Relaxed surfaces of ZnPb3O4 (P213)

Miller indices refer to the conventional cell with roughly a = 8.6 Å. A slab's termination, or an adsorbate's site, needn't be the most stable one. Unless it was free, the lattice is the bulk crystal's, which may come from another functional.

A (100) slab (32 O, 24 Pb and 8 Zn atoms), relaxed in r2SCAN:
64
Lattice="8.8353 0 0 0 8.8353 0 0 0 31.0403" pbc="T T F"
Pb 5.13 5.587 7.491
O 4.842 7.685 7.89
O 1.461 4.187 8.122
Pb 6.963 8.274 8.225
Pb 1.237 2.087 8.31
O 7.065 5.989 8.422
Zn 8.571 4.833 8.858
O 3.266 1.665 9.341
Zn 3.955 8.68 9.363
Pb 5.34 2.615 9.486
O 8.169 2.943 9.515
Pb 2.8 5.2 9.832
O 5.866 0.427 9.956
O 0.741 5.709 10.33
O 2.962 7.502 10.517
Pb 0.719 7.892 10.65
O 5.769 2.807 11.726
Pb 8.129 3.284 11.659
O 3.191 4.899 12.055
O 8.165 1.131 12.23
Pb 6.071 0.556 12.268
Pb 3.313 7.002 12.743
O 1.138 7.613 12.776
Zn 4.699 3.965 12.915
Zn 0.257 0.251 13.74
O 5.637 5.446 13.861
Pb 7.812 6.035 13.93
Pb 1.696 3.61 14.328
O 3.819 3.081 14.47
O 7.505 8.171 14.499
O 1.44 1.346 14.824
Pb 3.729 0.885 15.045
Pb 5.106 5.303 15.996
O 7.395 5.763 16.216
O 1.33 3.753 16.541
O 5.016 7.499 16.57
Pb 7.14 8.028 16.712
Pb 1.023 1.617 17.11
O 3.198 1.028 17.179
Zn 8.579 4.668 17.3
Zn 4.136 8.382 18.125
Pb 5.522 2.585 18.297
O 7.697 3.195 18.264
Pb 2.765 4.973 18.773
O 0.67 5.549 18.81
O 5.644 0.482 18.985
O 3.067 7.225 19.314
Pb 0.706 7.701 19.382
Pb 8.116 3.474 20.391
O 5.874 3.084 20.523
O 8.094 1.291 20.71
O 2.969 4.845 21.084
Pb 6.035 0.782 21.209
O 0.666 7.36 21.525
Pb 3.495 7.033 21.554
Zn 4.881 4.262 21.677
O 5.57 6.082 21.699
Zn 0.265 0.415 22.182
O 1.77 1.571 22.619
Pb 7.598 6.504 22.73
Pb 1.873 3.857 22.816
O 7.375 8.604 22.918
O 3.993 3.268 23.15
Pb 3.705 1.17 23.549

A (210) slab (48 O, 36 Pb and 12 Zn atoms), relaxed in r2SCAN with the first 35 atoms held:
96
Lattice="8.8353 0 0 0 19.7564 0 0 0 26.0225" pbc="T T F"
O 3.224 8.981 10.91
O 5.627 7.104 11.17
Pb 2.734 17.168 11.161
Pb 1.024 9.261 11.301
O 3.816 12.214 11.546
Zn 4.735 13.971 11.648
O 0.602 17.233 11.706
Pb 1.684 12.611 11.925
O 7.626 2.614 12.069
O 3.209 15.166 12.077
Pb 6.101 5.17 12.221
O 5.019 0.547 12.44
Zn 0.317 3.809 12.499
O 8.234 5.567 12.6
Pb 5.441 8.519 12.846
Pb 7.152 0.613 12.985
O 1.209 10.677 12.977
O 7.641 8.799 13.237
O 5.612 13.832 13.424
O 2.97 17.814 13.402
Pb 3.74 2.903 13.742
Pb 7.812 13.977 13.882
Pb 0.677 17.793 13.886
Zn 4.1 19.331 13.907
O 1.448 3.304 14.015
O 5.865 6.574 14.083
Zn 8.518 10.304 14.191
Pb 5.095 11.842 14.211
Pb 3.394 15.658 14.216
Pb 8.158 6.975 14.356
O 7.388 11.82 14.696
O 1.194 15.803 14.674
O 3.224 1.079 14.861
Pb 2.734 9.266 15.113
O 5.627 18.958 15.121
Pb 2.69 5.38 7.148
O 6.433 15.307 7.154
Pb 8.54 15.829 7.496
Pb 1.627 19.651 7.646
O 0.684 5.263 7.732
Pb 6.075 13.118 8.079
O 3.291 3.509 8.212
Zn 4.237 1.946 8.398
O 3.488 0.22 8.579
Pb 7.064 8.93 8.709
O 7.2 11.14 8.714
O 8.336 13.804 8.737
Pb 5.318 16.34 8.704
O 5.009 8.847 8.762
O 1.038 17.972 8.763
Zn 8.828 11.971 9.119
O 2.915 6.121 9.402
O 7.447 16.7 9.375
O 5.765 1.704 9.49
Pb 0.504 5.976 9.72
Pb 3.762 10.778 9.704
Pb 7.936 2.053 9.926
Zn 4.143 7.523 9.931
O 5.733 14.439 10.013
O 1.383 11.231 10.072
Zn 8.598 18.184 10.191
Pb 3.288 4.109 10.348
Pb 5.249 19.493 10.326
O 1.137 4.058 10.72
Pb 7.897 14.952 10.704
O 7.609 19.702 10.815
Pb 1.063 1.279 15.229
Zn 4.695 6.209 15.533
O 3.979 4.274 15.673
O 0.671 9.645 15.709
O 2.991 7.118 15.765
Pb 1.669 4.656 15.886
O 7.266 14.559 15.872
Pb 5.961 17.056 16.335
Zn 0.139 15.597 16.382
O 4.988 12.089 16.501
O 8.178 17.373 16.537
Pb 5.523 0.62 16.833
O 1.301 2.693 16.903
Pb 7.234 12.644 16.952
O 7.764 0.903 17.174
O 5.631 6.222 17.284
O 2.894 9.452 17.431
Zn 3.656 11.295 17.504
Zn 8.355 2.653 17.567
O 0.56 14.251 17.628
Pb 5.082 4.146 17.775
O 7.364 4.171 17.902
O 0.56 7.451 17.919
Pb 0.625 9.864 17.888
Pb 2.795 7.268 17.992
O 6.021 18.569 18.002
Pb 8.196 18.748 18.278
O 2.191 11.86 18.491
Pb 7.53 6.344 18.593
Pb 2.232 13.951 18.782
